Relaxed structures from a DFT study of an adlayer of Me-amd on Si-terminated IrSi(011) (axes b < a < c)

They can include metastable forms and reference structures, such as a clean host or a free molecule. Learned potentials proposed many of the starting structures, and made any amorphous part.

A slab (C8H18Ir48N4Si48), relaxed in rev-vdW-DF2 with the first 48 atoms held:
126
Lattice="13.176 0 0 -5.5698 11.9409 0 0 0 27.5" pbc="T T F"
Si 6.923 2.416 6
Si -0.296 2.818 6
Si 2.237 5.401 6
Si 8.194 5.803 6
Si -2.449 8.386 6
Si 3.507 8.788 6
Si 6.04 11.371 6
Si -1.179 11.774 6
Ir 0.398 0.6 6.788
Ir 4.62 2.107 6.788
Ir 8.888 3.585 6.788
Ir -0.066 5.092 6.788
Ir 4.201 6.571 6.788
Ir 8.423 8.078 6.788
Ir -0.485 9.556 6.788
Ir 3.737 11.063 6.788
Ir 6.696 0.194 7.05
Ir 10.963 1.672 7.05
Ir 2.009 3.179 7.05
Ir 6.277 4.657 7.05
Ir -2.677 6.164 7.05
Ir 1.59 7.643 7.05
Ir 5.812 9.15 7.05
Ir -3.096 10.628 7.05
Si 2.703 0.961 7.837
Si 8.66 1.364 7.837
Si 11.193 3.947 7.837
Si 3.973 4.349 7.837
Si 6.506 6.932 7.837
Si -0.713 7.334 7.837
Si 1.82 9.917 7.837
Si 7.777 10.319 7.837
Si 12.434 0.724 8.916
Si 5.215 1.126 8.916
Si 7.747 3.709 8.916
Si 0.528 4.111 8.916
Si 3.061 6.694 8.916
Si 9.018 7.096 8.916
Si -1.625 9.68 8.916
Si 4.331 10.082 8.916
Ir 10.131 0.415 9.704
Ir 1.222 1.894 9.704
Ir 5.444 3.401 9.704
Ir 9.712 4.879 9.704
Ir 0.758 6.386 9.704
Ir 5.025 7.864 9.704
Ir -3.929 9.371 9.704
Ir 0.339 10.849 9.704
Ir 3.318 0.002 9.916
Ir 7.522 1.49 9.927
Ir -1.37 2.985 9.918
Ir 2.81 4.458 9.9
Ir 7.135 5.969 9.86
Ir -1.876 7.451 9.905
Ir 2.448 8.953 9.855
Ir 6.637 10.452 9.926
Si 4.829 5.633 10.596
Si 0.131 8.63 10.609
Si 9.518 2.641 10.733
Si -4.555 11.612 10.737
Si 3.517 2.261 10.783
Si -1.197 5.252 10.786
Si 7.277 8.237 10.772
Si 2.61 11.215 10.77
Si 0.108 2.158 11.911
Si 6.133 2.43 11.93
Si 8.636 5.103 11.873
Si 1.372 5.426 11.893
Si 3.973 8.072 11.897
Si -3.31 8.416 11.88
Si -0.755 11.094 11.936
Si 5.255 11.397 11.911
Ir 6.296 4.795 12.337
Ir 1.61 7.782 12.318
Ir 10.982 1.821 12.595
Ir 2.174 3.247 12.623
Ir 3.638 5.794 12.57
Ir -2.525 6.239 12.649
Ir -1.047 8.791 12.595
Ir -3.084 10.774 12.557
Ir 6.838 0.21 12.668
Ir 5.942 9.177 12.681
Ir 8.377 2.843 12.779
Ir 7.959 7.251 12.811
Ir 3.291 10.223 12.811
Ir 7.494 11.814 12.796
Ir 4.224 1.371 12.864
Ir -0.484 4.365 12.864
Si 9.093 0.585 13.414
Si 1.865 1.034 13.412
Si 10.338 4.019 13.441
Si 8.194 9.558 13.423
Si 4.469 3.758 13.546
Si -0.224 6.75 13.542
Si 5.62 6.783 13.53
Si 0.95 9.777 13.52
N 5.363 6.446 15.339
N 0.181 7.066 15.331
N 0.793 9.397 15.334
N 4.762 4.113 15.351
H -0.451 5.086 15.547
H 5.414 8.528 15.498
H 0.871 11.472 15.54
H 4.139 2.131 15.564
C 0.612 8.2 15.932
C 5.145 5.263 15.954
C 4.573 2.92 16.195
C 0.046 5.854 16.158
C 5.506 7.659 16.167
C 1.004 10.586 16.18
H 1.029 5.448 16.45
H 5.532 2.541 16.585
H 2.025 10.631 16.594
H 6.492 7.721 16.654
H 4.711 7.722 16.926
H 3.884 3.111 17.032
H 0.267 10.634 16.995
H -0.565 6.032 17.055
C 0.93 8.106 17.407
C 5.346 5.209 17.45
H 1.443 7.162 17.626
H 5.85 4.278 17.736
H 1.573 8.925 17.735
H 5.953 6.044 17.808
H 4.381 5.234 17.983
H 0.011 8.127 18.016

A slab (C8H18Ir48N4Si48), relaxed in rev-vdW-DF2 with the first 48 atoms held:
126
Lattice="13.176 0 0 -5.5698 11.9409 0 0 0 27.5" pbc="T T F"
Si 6.923 2.416 6
Si -0.296 2.818 6
Si 2.237 5.401 6
Si 8.194 5.803 6
Si -2.449 8.386 6
Si 3.507 8.788 6
Si 6.04 11.371 6
Si -1.179 11.774 6
Ir 0.398 0.6 6.788
Ir 4.62 2.107 6.788
Ir 8.888 3.585 6.788
Ir -0.066 5.092 6.788
Ir 4.201 6.571 6.788
Ir 8.423 8.078 6.788
Ir -0.485 9.556 6.788
Ir 3.737 11.063 6.788
Ir 6.696 0.194 7.05
Ir 10.963 1.672 7.05
Ir 2.009 3.179 7.05
Ir 6.277 4.657 7.05
Ir -2.677 6.164 7.05
Ir 1.59 7.643 7.05
Ir 5.812 9.15 7.05
Ir -3.096 10.628 7.05
Si 2.703 0.961 7.837
Si 8.66 1.364 7.837
Si 11.193 3.947 7.837
Si 3.973 4.349 7.837
Si 6.506 6.932 7.837
Si -0.713 7.334 7.837
Si 1.82 9.917 7.837
Si 7.777 10.319 7.837
Si 12.434 0.724 8.916
Si 5.215 1.126 8.916
Si 7.747 3.709 8.916
Si 0.528 4.111 8.916
Si 3.061 6.694 8.916
Si 9.018 7.096 8.916
Si -1.625 9.68 8.916
Si 4.331 10.082 8.916
Ir 10.131 0.415 9.704
Ir 1.222 1.894 9.704
Ir 5.444 3.401 9.704
Ir 9.712 4.879 9.704
Ir 0.758 6.386 9.704
Ir 5.025 7.864 9.704
Ir -3.929 9.371 9.704
Ir 0.339 10.849 9.704
Ir 7.529 1.513 9.918
Ir 11.79 2.942 9.905
Ir 2.844 4.5 9.916
Ir 7.097 5.924 9.901
Ir -1.852 7.496 9.855
Ir 2.416 8.94 9.927
Ir 6.638 10.482 9.86
Ir -2.265 11.926 9.926
Si -1.166 5.259 10.608
Si 7.308 8.25 10.596
Si 3.518 2.273 10.737
Si 2.615 11.235 10.733
Si 9.511 2.628 10.787
Si 4.807 5.636 10.783
Si 0.129 8.599 10.77
Si -4.542 11.57 10.772
Si 0.096 2.05 11.88
Si 6.155 2.502 11.911
Si 8.583 5.03 11.893
Si 1.443 5.498 11.936
Si 3.854 8.078 11.93
Si -3.295 8.505 11.897
Si -0.824 11.073 11.911
Si 5.219 11.476 11.873
Ir -2.56 6.242 12.318
Ir 5.929 9.225 12.337
Ir 6.822 0.274 12.595
Ir 10.967 1.841 12.649
Ir 2.136 3.252 12.557
Ir -0.521 4.26 12.594
Ir 6.268 4.835 12.623
Ir 7.957 7.239 12.569
Ir 1.544 7.778 12.668
Ir -3.127 10.757 12.68
Ir 4.178 1.338 12.796
Ir -1.057 8.796 12.811
Ir 3.28 10.286 12.779
Ir 7.452 11.77 12.811
Ir 8.406 2.899 12.864
Ir 3.703 5.9 12.864
Si 9.087 0.62 13.441
Si 1.837 1.018 13.422
Si 4.393 3.62 13.412
Si 0.932 9.981 13.414
Si 10.458 4.143 13.543
Si -0.471 6.486 13.519
Si 5.762 7.131 13.547
Si 8.016 9.452 13.53
N 10.577 4.642 15.332
N -0.746 6.181 15.334
N 7.819 9.08 15.339
N 5.962 7.546 15.352
H 9.046 3.235 15.548
H 1.1 7.133 15.535
H -3.496 10.017 15.497
H 4.432 6.139 15.566
C -1.751 5.509 15.933
C 6.842 8.379 15.955
C 9.536 4.007 16.16
C 0.246 6.874 16.178
C 4.965 6.866 16.197
C -4.321 9.727 16.166
H 8.755 4.727 16.457
H 4.215 7.572 16.591
H -0.146 7.816 16.597
H -4.687 10.645 16.655
H -3.922 9.037 16.924
H 0.606 6.224 16.989
H 5.432 6.321 17.031
H 9.957 3.525 17.054
C -1.966 5.751 17.409
C 6.711 8.536 17.452
H 10.138 5.825 17.631
H -1.486 6.674 17.742
H 5.655 8.592 17.74
H 7.207 9.441 17.81
H -1.566 4.92 18.013
H 7.148 7.673 17.982

A slab (C12H27Ir48N6Si48), relaxed in rev-vdW-DF2 with the first 48 atoms held:
141
Lattice="13.176 0 0 -5.5698 11.9409 0 0 0 27.5" pbc="T T F"
Si 6.923 2.416 6
Si -0.296 2.818 6
Si 2.237 5.401 6
Si 8.194 5.803 6
Si -2.449 8.386 6
Si 3.507 8.788 6
Si 6.04 11.371 6
Si -1.179 11.774 6
Ir 0.398 0.6 6.788
Ir 4.62 2.107 6.788
Ir 8.888 3.585 6.788
Ir -0.066 5.092 6.788
Ir 4.201 6.571 6.788
Ir 8.423 8.078 6.788
Ir -0.485 9.556 6.788
Ir 3.737 11.063 6.788
Ir 6.696 0.194 7.05
Ir 10.963 1.672 7.05
Ir 2.009 3.179 7.05
Ir 6.277 4.657 7.05
Ir -2.677 6.164 7.05
Ir 1.59 7.643 7.05
Ir 5.812 9.15 7.05
Ir -3.096 10.628 7.05
Si 2.703 0.961 7.837
Si 8.66 1.364 7.837
Si 11.193 3.947 7.837
Si 3.973 4.349 7.837
Si 6.506 6.932 7.837
Si -0.713 7.334 7.837
Si 1.82 9.917 7.837
Si 7.777 10.319 7.837
Si 12.434 0.724 8.916
Si 5.215 1.126 8.916
Si 7.747 3.709 8.916
Si 0.528 4.111 8.916
Si 3.061 6.694 8.916
Si 9.018 7.096 8.916
Si -1.625 9.68 8.916
Si 4.331 10.082 8.916
Ir 10.131 0.415 9.704
Ir 1.222 1.894 9.704
Ir 5.444 3.401 9.704
Ir 9.712 4.879 9.704
Ir 0.758 6.386 9.704
Ir 5.025 7.864 9.704
Ir -3.929 9.371 9.704
Ir 0.339 10.849 9.704
Ir 3.321 0.003 9.912
Ir 7.493 1.461 9.906
Ir -1.355 2.99 9.868
Ir 2.807 4.46 9.905
Ir 7.137 5.971 9.86
Ir -1.879 7.439 9.91
Ir 2.45 8.96 9.866
Ir 6.635 10.447 9.931
Si 9.512 2.645 10.607
Si 4.827 5.636 10.595
Si 0.132 8.626 10.616
Si -4.549 11.606 10.714
Si 3.495 2.261 10.782
Si -1.226 5.247 10.81
Si 7.28 8.23 10.772
Si 2.602 11.211 10.806
Si 0.129 2.138 11.884
Si 6.068 2.386 11.906
Si 8.661 5.064 11.911
Si 1.354 5.415 11.911
Si 3.955 8.093 11.91
Si -3.3 8.349 11.892
Si -0.75 11.069 11.944
Si 5.227 11.375 11.947
Ir 10.979 1.807 12.349
Ir 6.292 4.761 12.315
Ir 1.609 7.78 12.336
Ir -3.09 10.737 12.524
Ir 8.317 2.775 12.586
Ir 2.163 3.236 12.648
Ir 3.633 5.788 12.568
Ir -1.056 8.756 12.602
Ir 6.839 0.184 12.705
Ir -2.545 6.158 12.731
Ir 5.946 9.157 12.689
Ir 7.954 7.213 12.812
Ir 7.486 11.786 12.762
Ir 4.194 1.338 12.858
Ir -0.507 4.311 12.859
Ir 3.315 10.275 12.861
Si 1.843 1.004 13.413
Si 8.201 9.53 13.412
Si 4.455 3.741 13.529
Si 10.3 3.794 13.543
Si -0.243 6.707 13.549
Si 5.615 6.766 13.511
Si 0.942 9.777 13.526
Si 9.138 0.73 13.552
N 9.593 1.06 15.342
N 9.967 3.435 15.347
N 4.821 4.07 15.332
N 5.419 6.402 15.332
N 0.311 7.02 15.313
N 0.64 9.4 15.335
H 0.254 4.934 15.415
H 4.201 2.088 15.543
H 9.724 5.504 15.479
H 5.49 8.477 15.517
H 3.827 10.929 15.49
H 0.38 11.466 15.466
C 5.235 5.208 15.936
C 0.568 8.193 15.936
C 9.873 2.233 15.957
C 0.537 5.777 16.066
C 4.169 11.764 16.124
C 4.685 2.86 16.16
C 9.889 4.657 16.165
C 5.608 7.598 16.17
C 0.516 10.617 16.156
H 1.604 5.649 16.318
H 5.225 11.571 16.378
H 5.668 2.463 16.467
H 6.619 7.652 16.608
H 10.822 4.859 16.717
H -0.361 10.563 16.819
H 1.421 10.821 16.753
H 9.046 4.613 16.872
H -0.064 5.729 16.988
H 4.854 7.653 16.971
H 3.568 11.778 17.047
H 4.063 3.035 17.051
C 10.127 2.173 17.445
C 5.532 5.122 17.416
C 0.828 8.122 17.423
H 6.065 4.19 17.643
H 1.658 7.427 17.62
H 10.89 1.412 17.662
H 10.48 3.126 17.841
H 6.15 5.957 17.754
H 1.095 9.093 17.843
H 9.217 1.884 17.998
H 4.605 5.118 18.015
H -0.05 7.738 17.966

A slab (C12H27Ir48N6Si48), relaxed in rev-vdW-DF2 with the first 48 atoms held:
141
Lattice="13.176 0 0 -5.5698 11.9409 0 0 0 27.5" pbc="T T F"
Si 6.923 2.416 6
Si -0.296 2.818 6
Si 2.237 5.401 6
Si 8.194 5.803 6
Si -2.449 8.386 6
Si 3.507 8.788 6
Si 6.04 11.371 6
Si -1.179 11.774 6
Ir 0.398 0.6 6.788
Ir 4.62 2.107 6.788
Ir 8.888 3.585 6.788
Ir -0.066 5.092 6.788
Ir 4.201 6.571 6.788
Ir 8.423 8.078 6.788
Ir -0.485 9.556 6.788
Ir 3.737 11.063 6.788
Ir 6.696 0.194 7.05
Ir 10.963 1.672 7.05
Ir 2.009 3.179 7.05
Ir 6.277 4.657 7.05
Ir -2.677 6.164 7.05
Ir 1.59 7.643 7.05
Ir 5.812 9.15 7.05
Ir -3.096 10.628 7.05
Si 2.703 0.961 7.837
Si 8.66 1.364 7.837
Si 11.193 3.947 7.837
Si 3.973 4.349 7.837
Si 6.506 6.932 7.837
Si -0.713 7.334 7.837
Si 1.82 9.917 7.837
Si 7.777 10.319 7.837
Si 12.434 0.724 8.916
Si 5.215 1.126 8.916
Si 7.747 3.709 8.916
Si 0.528 4.111 8.916
Si 3.061 6.694 8.916
Si 9.018 7.096 8.916
Si -1.625 9.68 8.916
Si 4.331 10.082 8.916
Ir 10.131 0.415 9.704
Ir 1.222 1.894 9.704
Ir 5.444 3.401 9.704
Ir 9.712 4.879 9.704
Ir 0.758 6.386 9.704
Ir 5.025 7.864 9.704
Ir -3.929 9.371 9.704
Ir 0.339 10.849 9.704
Ir 3.332 0.005 9.868
Ir 7.494 1.474 9.905
Ir -1.352 2.986 9.86
Ir 2.807 4.454 9.91
Ir 7.136 5.975 9.866
Ir -1.855 7.462 9.931
Ir 2.438 8.959 9.913
Ir 6.61 10.417 9.906
Si 9.513 2.651 10.595
Si 4.819 5.64 10.616
Si -4.547 11.6 10.606
Si 0.138 8.621 10.714
Si 3.46 2.261 10.811
Si -1.21 5.245 10.773
Si 7.288 8.226 10.808
Si 2.611 11.218 10.782
Si 0.17 2.08 11.911
Si 6.04 2.432 11.91
Si 8.642 5.109 11.911
Si 1.385 5.365 11.892
Si 3.936 8.084 11.944
Si -3.264 8.392 11.947
Si -0.754 11.096 11.884
Si 5.183 11.343 11.906
Ir 10.978 1.776 12.316
Ir 6.296 4.797 12.339
Ir -3.08 10.764 12.351
Ir 1.596 7.752 12.525
Ir 6.848 0.253 12.65
Ir 8.318 2.805 12.568
Ir 3.63 5.771 12.6
Ir 7.433 11.731 12.584
Ir 2.139 3.173 12.729
Ir -2.546 6.174 12.69
Ir 5.954 9.141 12.704
Ir -0.538 4.229 12.812
Ir -1.005 8.802 12.761
Ir 4.179 1.327 12.861
Ir 8 7.291 12.864
Ir 3.309 10.295 12.857
Si -0.29 6.546 13.412
Si 0.958 9.961 13.412
Si 1.808 0.811 13.544
Si 9.141 0.757 13.529
Si 4.441 3.722 13.549
Si 10.3 3.78 13.512
Si 5.625 6.795 13.527
Si 8.253 9.689 13.553
N 9.504 1.083 15.332
H 5.446 2.003 15.303
N 10.112 3.413 15.334
N 4.998 4.046 15.304
N 5.31 6.427 15.34
N -4.47 10.029 15.337
N 1.468 0.464 15.353
H 8.995 7.963 15.383
H 1.681 2.535 15.51
H 10.211 5.487 15.521
H 5.466 8.501 15.511
H 3.309 11.043 15.54
C 9.921 2.22 15.937
C 5.158 5.229 15.942
C 5.309 2.809 16.043
C -4.284 11.213 15.963
C 8.933 8.793 16.107
C 1.467 1.683 16.176
C 10.316 4.606 16.174
C 5.249 7.642 16.167
C 3.789 11.815 16.16
H 4.769 11.416 16.475
H 0.479 1.858 16.634
H 6.245 2.908 16.613
H -1.848 4.646 16.611
H 4.24 7.786 16.588
H 4.493 2.505 16.721
H -3.293 8.832 16.661
H 8.107 8.57 16.802
H 8.73 0.051 17.046
H 2.232 1.656 16.968
H 9.563 4.671 16.974
H 5.987 7.63 16.985
C 10.211 2.133 17.419
C 5.173 5.219 17.453
C -4.265 11.217 17.474
H 10.732 1.196 17.65
H 10.835 2.962 17.759
H 6.178 5.454 17.842
H 4.49 5.986 17.841
H 0.674 0.087 17.863
H 4.863 4.255 17.86
H -4.627 10.276 17.894
H -3.244 11.393 17.853
H 9.281 2.14 18.012

A slab (C12H27Ir48N6Si48), relaxed in rev-vdW-DF2 with the first 48 atoms held:
141
Lattice="13.176 0 0 -5.5698 11.9409 0 0 0 27.5" pbc="T T F"
Si 6.923 2.416 6
Si -0.296 2.818 6
Si 2.237 5.401 6
Si 8.194 5.803 6
Si -2.449 8.386 6
Si 3.507 8.788 6
Si 6.04 11.371 6
Si -1.179 11.774 6
Ir 0.398 0.6 6.788
Ir 4.62 2.107 6.788
Ir 8.888 3.585 6.788
Ir -0.066 5.092 6.788
Ir 4.201 6.571 6.788
Ir 8.423 8.078 6.788
Ir -0.485 9.556 6.788
Ir 3.737 11.063 6.788
Ir 6.696 0.194 7.05
Ir 10.963 1.672 7.05
Ir 2.009 3.179 7.05
Ir 6.277 4.657 7.05
Ir -2.677 6.164 7.05
Ir 1.59 7.643 7.05
Ir 5.812 9.15 7.05
Ir -3.096 10.628 7.05
Si 2.703 0.961 7.837
Si 8.66 1.364 7.837
Si 11.193 3.947 7.837
Si 3.973 4.349 7.837
Si 6.506 6.932 7.837
Si -0.713 7.334 7.837
Si 1.82 9.917 7.837
Si 7.777 10.319 7.837
Si 12.434 0.724 8.916
Si 5.215 1.126 8.916
Si 7.747 3.709 8.916
Si 0.528 4.111 8.916
Si 3.061 6.694 8.916
Si 9.018 7.096 8.916
Si -1.625 9.68 8.916
Si 4.331 10.082 8.916
Ir 10.131 0.415 9.704
Ir 1.222 1.894 9.704
Ir 5.444 3.401 9.704
Ir 9.712 4.879 9.704
Ir 0.758 6.386 9.704
Ir 5.025 7.864 9.704
Ir -3.929 9.371 9.704
Ir 0.339 10.849 9.704
Ir 3.331 0.005 9.868
Ir 7.494 1.474 9.905
Ir -1.352 2.986 9.859
Ir 2.807 4.454 9.91
Ir 7.136 5.975 9.865
Ir -1.855 7.462 9.931
Ir 2.438 8.959 9.913
Ir 6.61 10.417 9.906
Si 9.514 2.65 10.595
Si 4.818 5.641 10.617
Si -4.547 11.601 10.608
Si 0.138 8.621 10.714
Si 3.459 2.262 10.812
Si -1.209 5.245 10.773
Si 7.289 8.226 10.806
Si 2.612 11.217 10.783
Si 0.174 2.08 11.911
Si 6.042 2.431 11.91
Si 8.642 5.108 11.91
Si 1.387 5.365 11.893
Si 3.937 8.084 11.945
Si -3.262 8.39 11.948
Si -0.753 11.095 11.883
Si 5.186 11.343 11.906
Ir 10.98 1.777 12.316
Ir 6.296 4.796 12.337
Ir -3.08 10.763 12.35
Ir 1.597 7.753 12.526
Ir 6.851 0.252 12.648
Ir 8.32 2.804 12.568
Ir 3.631 5.771 12.603
Ir 7.435 11.732 12.587
Ir 2.142 3.173 12.734
Ir -2.543 6.173 12.687
Ir 5.957 9.141 12.704
Ir -0.534 4.228 12.813
Ir -1.003 8.801 12.761
Ir 4.182 1.326 12.86
Ir 8.002 7.29 12.861
Ir 3.312 10.294 12.859
Si -0.288 6.545 13.412
Si 0.96 9.961 13.412
Si 1.812 0.808 13.546
Si 9.143 0.757 13.53
Si 10.302 3.781 13.511
Si 5.63 6.793 13.526
Si 4.445 3.722 13.55
Si 8.256 9.686 13.552
N 9.507 1.087 15.333
N 10.114 3.416 15.332
N 5.014 4.033 15.311
N 5.322 6.415 15.334
N -4.469 10.012 15.343
N 1.492 0.443 15.351
H 4.98 1.946 15.408
H 1.271 2.514 15.495
H 10.193 5.49 15.521
H 8.474 7.944 15.494
H 5.021 8.474 15.465
H 3.29 11.056 15.551
C 9.931 2.222 15.935
C 5.265 5.207 15.935
C -4.176 11.181 15.958
C 5.261 2.79 16.058
C 8.832 8.773 16.127
C 1.437 1.663 16.175
C 10.317 4.61 16.171
C 5.177 7.629 16.155
C 3.791 11.821 16.163
H 6.333 2.674 16.297
H -3.292 8.561 16.38
H 4.771 11.409 16.462
H -1.842 4.659 16.595
H 2.379 1.855 16.716
H 6.079 7.851 16.749
H 4.304 7.557 16.82
H 0.604 1.623 16.895
H 4.672 2.733 16.987
H 9.573 4.665 16.982
H 8.232 8.8 17.05
H 8.749 0.064 17.059
C 10.241 2.134 17.412
C 5.535 5.139 17.419
C -3.909 11.115 17.444
H 10.757 1.193 17.637
H 6.37 4.447 17.611
H 10.88 2.958 17.74
H -3.161 10.338 17.654
H 2.042 0.12 17.834
H 5.801 6.111 17.837
H 9.321 2.152 18.021
H 4.664 4.75 17.969
H -4.818 10.849 18.007

A slab (C12H27Ir48N6Si48), relaxed in rev-vdW-DF2 with the first 48 atoms held:
141
Lattice="13.176 0 0 -5.5698 11.9409 0 0 0 27.5" pbc="T T F"
Si 6.923 2.416 6
Si -0.296 2.818 6
Si 2.237 5.401 6
Si 8.194 5.803 6
Si -2.449 8.386 6
Si 3.507 8.788 6
Si 6.04 11.371 6
Si -1.179 11.774 6
Ir 0.398 0.6 6.788
Ir 4.62 2.107 6.788
Ir 8.888 3.585 6.788
Ir -0.066 5.092 6.788
Ir 4.201 6.571 6.788
Ir 8.423 8.078 6.788
Ir -0.485 9.556 6.788
Ir 3.737 11.063 6.788
Ir 6.696 0.194 7.05
Ir 10.963 1.672 7.05
Ir 2.009 3.179 7.05
Ir 6.277 4.657 7.05
Ir -2.677 6.164 7.05
Ir 1.59 7.643 7.05
Ir 5.812 9.15 7.05
Ir -3.096 10.628 7.05
Si 2.703 0.961 7.837
Si 8.66 1.364 7.837
Si 11.193 3.947 7.837
Si 3.973 4.349 7.837
Si 6.506 6.932 7.837
Si -0.713 7.334 7.837
Si 1.82 9.917 7.837
Si 7.777 10.319 7.837
Si 12.434 0.724 8.916
Si 5.215 1.126 8.916
Si 7.747 3.709 8.916
Si 0.528 4.111 8.916
Si 3.061 6.694 8.916
Si 9.018 7.096 8.916
Si -1.625 9.68 8.916
Si 4.331 10.082 8.916
Ir 10.131 0.415 9.704
Ir 1.222 1.894 9.704
Ir 5.444 3.401 9.704
Ir 9.712 4.879 9.704
Ir 0.758 6.386 9.704
Ir 5.025 7.864 9.704
Ir -3.929 9.371 9.704
Ir 0.339 10.849 9.704
Ir 3.331 0.005 9.867
Ir 7.494 1.474 9.906
Ir -1.352 2.986 9.86
Ir 2.807 4.454 9.91
Ir 7.136 5.975 9.866
Ir -1.855 7.462 9.931
Ir 2.438 8.958 9.912
Ir 6.61 10.417 9.906
Si 9.513 2.65 10.595
Si 4.818 5.641 10.617
Si -4.548 11.601 10.607
Si 0.138 8.621 10.714
Si 3.46 2.262 10.81
Si -1.209 5.245 10.772
Si 7.288 8.226 10.807
Si 2.612 11.217 10.783
Si 0.172 2.078 11.911
Si 6.041 2.429 11.911
Si 8.641 5.106 11.91
Si 1.386 5.363 11.892
Si 3.937 8.083 11.945
Si -3.262 8.389 11.947
Si -0.754 11.093 11.883
Si 5.185 11.341 11.907
Ir 10.979 1.774 12.316
Ir 6.295 4.794 12.336
Ir -3.08 10.762 12.348
Ir 1.596 7.751 12.524
Ir 6.85 0.25 12.648
Ir 8.319 2.802 12.568
Ir 3.631 5.771 12.602
Ir 7.434 11.729 12.587
Ir 2.142 3.172 12.731
Ir -2.544 6.171 12.688
Ir 5.956 9.139 12.707
Ir -0.536 4.226 12.812
Ir -1.004 8.8 12.761
Ir 4.18 1.325 12.858
Ir 8.001 7.288 12.86
Ir 3.311 10.293 12.858
Si -0.289 6.544 13.412
Si 0.959 9.959 13.412
Si 1.812 0.809 13.542
Si 9.142 0.755 13.529
Si 4.443 3.721 13.549
Si 10.301 3.779 13.511
Si 5.629 6.79 13.527
Si 8.256 9.684 13.552
N 1.48 0.445 15.346
N 9.5 1.085 15.334
N 10.112 3.413 15.332
N 4.99 4.032 15.316
N 5.338 6.409 15.337
N -4.446 10.01 15.338
H 4.874 1.949 15.43
H 1.203 2.51 15.485
H 10.199 5.488 15.521
H 8.56 7.934 15.478
H 5.09 8.475 15.482
H 3.282 11.054 15.548
C 9.921 2.221 15.937
C 5.265 5.202 15.937
C -4.167 11.181 15.954
C 5.192 2.786 16.072
C 8.906 8.769 16.11
C 1.389 1.664 16.167
C 10.314 4.607 16.172
C 5.242 7.624 16.165
C 3.776 11.82 16.164
H 6.259 2.627 16.306
H -3.207 8.587 16.339
H 4.753 11.41 16.473
H -1.847 4.652 16.603
H 2.324 1.882 16.711
H 6.163 7.822 16.737
H 0.555 1.603 16.883
H 4.384 7.571 16.852
H 4.605 2.761 17.004
H 9.566 4.666 16.977
H 8.325 8.771 17.045
H 8.725 0.065 17.053
C 10.219 2.135 17.416
C 5.543 5.128 17.42
C -3.886 11.117 17.437
H 10.726 1.191 17.649
H 6.343 4.397 17.612
H -3.103 10.371 17.634
H 10.861 2.955 17.748
H 2.027 0.134 17.832
H 5.86 6.089 17.829
H 9.294 2.162 18.017
H 4.656 4.788 17.978
H -4.778 10.807 18.005
